Relaxed structures from a DFT study of iPr-dad adsorbed on Al/Co-terminated CoAl(110)

They can include metastable forms and reference structures, such as a clean host or a free molecule. Learned potentials proposed many of the starting structures, and made any amorphous part.

A slab (Al56C8Co56H16N2), relaxed in rev-vdW-DF2 with the first 56 atoms held:
138
Lattice="13.9062 0 0 -4.6354 11.472 0 0 0 25" pbc="T T F"
Al 0 0 6
Al 6.953 0 6
Co 4.635 0.819 6
Co 11.589 0.819 6
Al 2.318 1.639 6
Al 9.271 1.639 6
Co 0 2.458 6
Co 6.953 2.458 6
Al 4.635 3.278 6
Al 11.589 3.278 6
Co 2.318 4.097 6
Co 9.271 4.097 6
Al 0 4.917 6
Al 6.953 4.917 6
Co -2.318 5.736 6
Co 4.635 5.736 6
Al 2.318 6.555 6
Al 9.271 6.555 6
Co 0 7.375 6
Co 6.953 7.375 6
Al -2.318 8.194 6
Al 4.635 8.194 6
Co 2.318 9.014 6
Co 9.271 9.014 6
Al 0 9.833 6
Al 6.953 9.833 6
Co -2.318 10.653 6
Co 4.635 10.653 6
Al 3.477 0 8.007
Al 10.43 0 8.007
Co 1.159 0.819 8.007
Co 8.112 0.819 8.007
Al 5.794 1.639 8.007
Al 12.747 1.639 8.007
Co 3.477 2.458 8.007
Co 10.43 2.458 8.007
Al 1.159 3.278 8.007
Al 8.112 3.278 8.007
Co -1.159 4.097 8.007
Co 5.794 4.097 8.007
Al 3.477 4.917 8.007
Al 10.43 4.917 8.007
Co 1.159 5.736 8.007
Co 8.112 5.736 8.007
Al -1.159 6.555 8.007
Al 5.794 6.555 8.007
Co 3.477 7.375 8.007
Co 10.43 7.375 8.007
Al 1.159 8.194 8.007
Al 8.112 8.194 8.007
Co -1.159 9.014 8.007
Co 5.794 9.014 8.007
Al -3.477 9.833 8.007
Al 3.477 9.833 8.007
Co 1.159 10.653 8.007
Co 8.112 10.653 8.007
Al -0.001 0.01 10.039
Co 4.644 0.839 10.005
Co 11.59 0.817 9.993
Al 2.29 1.631 9.985
Al 9.275 1.637 10.005
Co 6.944 2.447 10.023
Co 0.01 2.47 10.023
Al 4.663 3.285 9.985
Al 11.585 3.28 10.005
Co 2.309 4.078 10.005
Co 9.27 4.099 9.993
Al -0.009 4.927 10.012
Al 6.954 4.907 10.039
Co 4.652 5.72 10.007
Co 11.579 5.742 9.991
Al 2.312 6.556 10.006
Al 9.268 6.559 10.017
Co -0.006 7.381 9.993
Co 6.954 7.367 10.001
Al -2.321 8.199 10.014
Al 4.638 8.19 10.014
Co 2.324 9.007 9.993
Co 9.271 9.021 10.001
Al 0.005 9.832 10.006
Al 6.956 9.83 10.017
Co 4.645 10.646 9.991
Co -2.334 10.668 10.006
Al 2.326 11.462 10.011
Co 8.135 0.818 11.922
Co 3.477 2.458 11.853
Co 10.43 2.458 11.937
Co -1.182 4.098 11.922
Co 1.137 5.754 11.93
Co 3.476 7.374 11.937
Co 10.428 7.385 11.941
Co -1.158 9.014 11.937
Co 5.796 9.004 11.941
Co 1.181 10.634 11.93
Co 1.249 0.859 12.028
Co 5.704 4.058 12.028
Co 8.119 5.74 11.951
Co 8.105 10.648 11.951
Al 12.735 1.64 12.08
Al 8.124 3.276 12.08
Al 3.4 4.945 12.052
Al 10.43 4.922 12.129
Al 5.783 6.538 12.128
Al -1.169 6.558 12.129
Al 1.159 8.194 12.136
Al 8.112 8.194 12.13
Al 3.487 9.83 12.129
Al -3.465 9.851 12.128
Al -1.082 11.443 12.052
Al 5.794 11.466 12.129
Al 5.862 1.568 12.262
Al 1.092 3.348 12.263
C 3.03 1.873 13.714
N 1.598 2.038 13.665
N 5.356 2.878 13.665
C 3.923 3.043 13.714
H 3.394 0.982 14.263
H 3.561 3.934 14.264
H -0.217 1.997 14.661
H 7.171 2.914 14.661
H 6.283 5.224 14.821
H -3.955 11.162 14.823
C 0.844 1.853 14.943
C 6.11 3.062 14.942
C 0.996 0.46 15.544
H 5.861 0.968 15.495
H 1.086 3.948 15.493
C 5.964 4.456 15.542
H 2.035 0.253 15.847
H 4.925 4.667 15.843
C 5.724 1.967 15.938
C 1.227 2.95 15.937
H 4.673 2.071 16.252
H 2.278 2.851 16.251
H 0.367 0.37 16.442
H 6.592 4.544 16.44
H 6.351 2.035 16.838
H 0.6 2.881 16.838

A slab (Al56C8Co56H16N2), relaxed in rev-vdW-DF2 with the first 56 atoms held:
138
Lattice="13.9062 0 0 -4.6354 11.472 0 0 0 25" pbc="T T F"
Al 0 0 6
Al 6.953 0 6
Co 4.635 0.819 6
Co 11.589 0.819 6
Al 2.318 1.639 6
Al 9.271 1.639 6
Co 0 2.458 6
Co 6.953 2.458 6
Al 4.635 3.278 6
Al 11.589 3.278 6
Co 2.318 4.097 6
Co 9.271 4.097 6
Al 0 4.917 6
Al 6.953 4.917 6
Co -2.318 5.736 6
Co 4.635 5.736 6
Al 2.318 6.555 6
Al 9.271 6.555 6
Co 0 7.375 6
Co 6.953 7.375 6
Al -2.318 8.194 6
Al 4.635 8.194 6
Co 2.318 9.014 6
Co 9.271 9.014 6
Al 0 9.833 6
Al 6.953 9.833 6
Co -2.318 10.653 6
Co 4.635 10.653 6
Al 3.477 0 8.007
Al 10.43 0 8.007
Co 1.159 0.819 8.007
Co 8.112 0.819 8.007
Al 5.794 1.639 8.007
Al 12.747 1.639 8.007
Co 3.477 2.458 8.007
Co 10.43 2.458 8.007
Al 1.159 3.278 8.007
Al 8.112 3.278 8.007
Co -1.159 4.097 8.007
Co 5.794 4.097 8.007
Al 3.477 4.917 8.007
Al 10.43 4.917 8.007
Co 1.159 5.736 8.007
Co 8.112 5.736 8.007
Al -1.159 6.555 8.007
Al 5.794 6.555 8.007
Co 3.477 7.375 8.007
Co 10.43 7.375 8.007
Al 1.159 8.194 8.007
Al 8.112 8.194 8.007
Co -1.159 9.014 8.007
Co 5.794 9.014 8.007
Al -3.477 9.833 8.007
Al 3.477 9.833 8.007
Co 1.159 10.653 8.007
Co 8.112 10.653 8.007
Al 0.001 0.003 10.004
Al 6.946 0.003 10.04
Co 4.625 0.815 10.021
Co 11.586 0.815 9.996
Al 2.314 1.648 10.012
Al 9.269 1.634 10.013
Co -0.002 2.455 9.988
Co 6.957 2.459 9.99
Al 4.638 3.284 10.003
Al 11.587 3.272 10.004
Co 2.32 4.101 9.988
Co 9.265 4.096 9.988
Al 0.004 4.91 10.01
Al 6.954 4.921 10.017
Co -2.305 5.742 10.023
Co 4.638 5.74 9.998
Al 2.315 6.552 10.008
Al 9.278 6.551 10.039
Co -0.022 7.375 10.003
Co 6.96 7.375 10.003
Al -2.337 8.167 9.989
Al 4.636 8.196 10.016
Co 2.311 9.034 10.007
Co 9.279 8.992 10.009
Al 6.954 9.831 10.018
Al 0.019 9.856 9.983
Co -2.295 10.653 10.005
Co 4.63 10.653 10.002
Co -1.145 8.997 11.849
Co 1.147 0.839 11.929
Co 3.493 2.488 11.922
Co 10.427 2.451 11.933
Co -1.166 4.085 11.92
Co 5.788 4.104 11.938
Co 1.153 5.713 11.934
Co 3.477 7.375 11.937
Co 5.793 9.013 11.944
Co 8.119 10.656 11.937
Co 8.123 0.825 11.951
Co 8.105 5.735 11.953
Co 10.491 7.43 12.046
Al -3.47 9.906 12.048
Co 1.091 10.579 12.027
Al 12.743 1.638 12.133
Al 5.802 1.652 12.076
Al 1.161 3.275 12.122
Al 8.109 3.28 12.123
Al 3.471 4.928 12.137
Al 10.424 4.902 12.06
Al 5.789 6.559 12.136
Al 1.162 8.11 12.057
Al 8.128 8.203 12.131
Al 3.46 9.829 12.125
Al 5.803 11.467 12.135
Al 3.434 0.093 12.248
Al -1.131 6.482 12.317
N -2.212 7.42 13.729
C -1.889 8.827 13.685
C -0.481 9.259 13.717
N -0.145 10.659 13.658
H -2.6 9.493 14.216
H 0.214 8.617 14.292
H 5.104 0.896 14.655
H 10.534 4.953 14.69
H 2.393 10.821 14.782
H -1.604 5.044 14.915
H 9.12 7.022 14.87
C 0.283 11.312 14.933
C -2.634 6.967 15.096
C 11.339 5.456 15.253
H 9.804 8.581 15.398
H 2.858 0.247 15.515
C 9.894 7.489 15.5
C 1.572 10.737 15.51
H -1.878 7.409 15.776
H 1.46 9.677 15.791
C -0.864 11.279 15.944
H 11.2 5.191 16.312
H -1.085 10.246 16.257
H 1.855 11.291 16.417
H 9.69 7.234 16.551
H 4.042 0.38 16.843

A slab (Al56C8Co56H16N2), relaxed in rev-vdW-DF2 with the first 56 atoms held:
138
Lattice="13.9062 0 0 -4.6354 11.472 0 0 0 25" pbc="T T F"
Al 0 0 6
Al 6.953 0 6
Co 4.635 0.819 6
Co 11.589 0.819 6
Al 2.318 1.639 6
Al 9.271 1.639 6
Co 0 2.458 6
Co 6.953 2.458 6
Al 4.635 3.278 6
Al 11.589 3.278 6
Co 2.318 4.097 6
Co 9.271 4.097 6
Al 0 4.917 6
Al 6.953 4.917 6
Co -2.318 5.736 6
Co 4.635 5.736 6
Al 2.318 6.555 6
Al 9.271 6.555 6
Co 0 7.375 6
Co 6.953 7.375 6
Al -2.318 8.194 6
Al 4.635 8.194 6
Co 2.318 9.014 6
Co 9.271 9.014 6
Al 0 9.833 6
Al 6.953 9.833 6
Co -2.318 10.653 6
Co 4.635 10.653 6
Al 3.477 0 8.007
Al 10.43 0 8.007
Co 1.159 0.819 8.007
Co 8.112 0.819 8.007
Al 5.794 1.639 8.007
Al 12.747 1.639 8.007
Co 3.477 2.458 8.007
Co 10.43 2.458 8.007
Al 1.159 3.278 8.007
Al 8.112 3.278 8.007
Co -1.159 4.097 8.007
Co 5.794 4.097 8.007
Al 3.477 4.917 8.007
Al 10.43 4.917 8.007
Co 1.159 5.736 8.007
Co 8.112 5.736 8.007
Al -1.159 6.555 8.007
Al 5.794 6.555 8.007
Co 3.477 7.375 8.007
Co 10.43 7.375 8.007
Al 1.159 8.194 8.007
Al 8.112 8.194 8.007
Co -1.159 9.014 8.007
Co 5.794 9.014 8.007
Al -3.477 9.833 8.007
Al 3.477 9.833 8.007
Co 1.159 10.653 8.007
Co 8.112 10.653 8.007
Co 4.645 0.812 9.989
Co 11.572 0.836 10.01
Al 2.326 1.627 10.011
Al 9.272 1.649 10.04
Co 0.009 2.478 10.006
Co 6.954 2.455 9.989
Al 4.639 3.276 10.001
Al 11.559 3.269 9.989
Co 2.308 4.086 10.021
Co 9.284 4.11 10.023
Al 0.025 4.925 9.984
Al 6.95 4.921 10.003
Co 4.634 5.74 9.991
Co 11.579 5.716 10.004
Al 2.318 6.547 10.039
Al 9.265 6.564 10.012
Co 0.016 7.36 10.007
Co 6.945 7.382 9.99
Al -2.325 8.193 10.009
Al 4.633 8.198 10.016
Co 2.319 9.006 10.001
Co 9.264 9.019 9.994
Al 0.003 9.828 10.014
Al 6.95 9.839 10.017
Co -2.312 10.644 9.993
Co 4.637 10.661 10.003
Al -4.631 11.47 10.005
Al 2.321 11.467 10.016
Co 1.178 0.797 11.929
Co 8.105 0.815 11.948
Co 3.505 2.458 11.919
Co -1.173 4.115 11.853
Co 5.793 4.093 11.93
Co 8.099 5.738 11.922
Co 10.401 7.379 11.937
Co -1.158 9.014 11.938
Co 5.791 9.023 11.943
Co 1.159 10.641 11.941
Co 8.114 10.656 11.938
Co 10.514 2.499 12.045
Co 1.068 5.698 12.024
Co 3.487 7.38 11.951
Al 10.441 0.02 12.145
Al 5.794 1.631 12.125
Al 12.821 1.618 12.051
Al 8.099 3.284 12.052
Al 3.491 4.917 12.075
Al -1.24 6.586 12.056
Al 5.799 6.558 12.126
Al 1.149 8.175 12.129
Al 8.1 8.199 12.129
Al -3.476 9.825 12.134
Al 3.476 9.834 12.13
Al -1.15 11.47 12.128
Al 1.23 3.204 12.241
Al 10.358 4.969 12.337
C 12.33 3.488 13.697
N 10.894 3.632 13.738
N 0.742 4.504 13.65
C -0.689 4.664 13.713
H 12.711 2.595 14.24
H -1.05 5.544 14.278
H 8.529 2.281 14.485
H 2.568 4.559 14.624
H 8.314 4.039 14.781
H 1.629 6.848 14.832
C 1.508 4.68 14.922
C 8.839 3.129 15.118
C 10.345 3.315 15.095
H 10.818 2.36 15.405
H 1.317 2.572 15.44
C 1.343 6.061 15.547
H 10.307 5.376 15.785
C 1.161 3.559 15.902
H 0.307 6.244 15.875
H 8.508 2.915 16.145
C 10.754 4.414 16.082
H 11.845 4.538 16.128
H 0.113 3.629 16.233
H 1.989 6.148 16.433
H 1.799 3.626 16.796
H 10.402 4.166 17.094

A slab (Al56C8Co56H16N2), relaxed in rev-vdW-DF2 with the first 56 atoms held:
138
Lattice="13.9062 0 0 -4.6354 11.472 0 0 0 25" pbc="T T F"
Al 0 0 6
Al 6.953 0 6
Co 4.635 0.819 6
Co 11.589 0.819 6
Al 2.318 1.639 6
Al 9.271 1.639 6
Co 0 2.458 6
Co 6.953 2.458 6
Al 4.635 3.278 6
Al 11.589 3.278 6
Co 2.318 4.097 6
Co 9.271 4.097 6
Al 0 4.917 6
Al 6.953 4.917 6
Co -2.318 5.736 6
Co 4.635 5.736 6
Al 2.318 6.555 6
Al 9.271 6.555 6
Co 0 7.375 6
Co 6.953 7.375 6
Al -2.318 8.194 6
Al 4.635 8.194 6
Co 2.318 9.014 6
Co 9.271 9.014 6
Al 0 9.833 6
Al 6.953 9.833 6
Co -2.318 10.653 6
Co 4.635 10.653 6
Al 3.477 0 8.007
Al 10.43 0 8.007
Co 1.159 0.819 8.007
Co 8.112 0.819 8.007
Al 5.794 1.639 8.007
Al 12.747 1.639 8.007
Co 3.477 2.458 8.007
Co 10.43 2.458 8.007
Al 1.159 3.278 8.007
Al 8.112 3.278 8.007
Co -1.159 4.097 8.007
Co 5.794 4.097 8.007
Al 3.477 4.917 8.007
Al 10.43 4.917 8.007
Co 1.159 5.736 8.007
Co 8.112 5.736 8.007
Al -1.159 6.555 8.007
Al 5.794 6.555 8.007
Co 3.477 7.375 8.007
Co 10.43 7.375 8.007
Al 1.159 8.194 8.007
Al 8.112 8.194 8.007
Co -1.159 9.014 8.007
Co 5.794 9.014 8.007
Al -3.477 9.833 8.007
Al 3.477 9.833 8.007
Co 1.159 10.653 8.007
Co 8.112 10.653 8.007
Al -0.001 0 10.012
Al 6.957 0.008 10.006
Co 4.635 0.824 9.992
Co 11.585 0.811 9.992
Al 2.316 1.647 10.007
Al 9.266 1.632 10.011
Co -0.002 2.453 9.987
Co 6.95 2.461 9.99
Al 4.633 3.282 10.016
Al 11.577 3.264 9.981
Co 2.303 4.122 10.014
Co 9.259 4.093 9.978
Al -0.01 4.912 10.036
Al 6.95 4.918 10.008
Co 4.636 5.743 9.993
Co -2.3 5.75 10.035
Al 2.316 6.565 10.002
Al 9.282 6.554 10.036
Co -0.024 7.368 10.034
Co 6.959 7.371 9.992
Al 4.647 8.199 10.011
Co 2.324 9.02 9.989
Co 9.287 8.992 9.996
Al 0.002 9.836 10.01
Al 6.957 9.829 10.007
Co -2.301 10.642 10.004
Co 4.636 10.651 9.992
Al -2.303 8.189 10.055
Co 8.105 0.816 11.938
Co 1.164 0.852 11.931
Co 10.435 2.436 11.923
Co 3.462 2.473 11.938
Co -1.222 4.015 11.906
Co 5.807 4.104 11.936
Co 1.19 5.748 11.944
Co 8.093 5.717 11.937
Co 3.502 7.383 11.921
Co 5.809 9.021 11.938
Co 8.094 10.641 11.933
Co 1.172 10.683 11.918
Al 10.393 4.871 12.032
Co 10.457 7.441 12.038
Al 1.173 8.212 12.015
Co -1.179 9.077 12.049
Al 3.471 0.044 12.108
Al 10.423 0 12.14
Al 12.746 1.598 12.142
Al 5.787 1.657 12.131
Al 1.132 3.285 12.115
Al 8.113 3.257 12.12
Al 3.504 4.912 12.101
Al 5.8 6.564 12.129
Al 8.121 8.191 12.104
Al 3.492 9.845 12.114
Al -3.509 9.913 12.067
Al -1.197 6.305 12.466
N 0.366 7.085 13.556
C -0.308 8.397 13.745
N -2.465 7.194 13.753
C -1.758 8.433 13.87
H 3.007 7.447 14.271
H 1.437 5.544 14.434
H 0.254 9.12 14.352
H 9.605 5.067 14.508
H -2.188 9.178 14.555
H 8.699 7.352 14.704
C 1.086 6.539 14.763
H 11.309 4.698 14.9
C 10.777 6.822 15.049
C 2.309 7.369 15.13
C 10.454 5.341 15.16
H 9.697 8.736 15.221
C 9.533 7.657 15.357
H 2.047 8.392 15.447
H -0.662 5.655 15.707
H -2.378 7.058 15.822
C 0.163 6.335 15.958
H 2.857 6.889 15.955
H 10.147 5.11 16.191
H -0.249 7.291 16.315
H 9.227 7.491 16.401
H 0.731 5.886 16.787
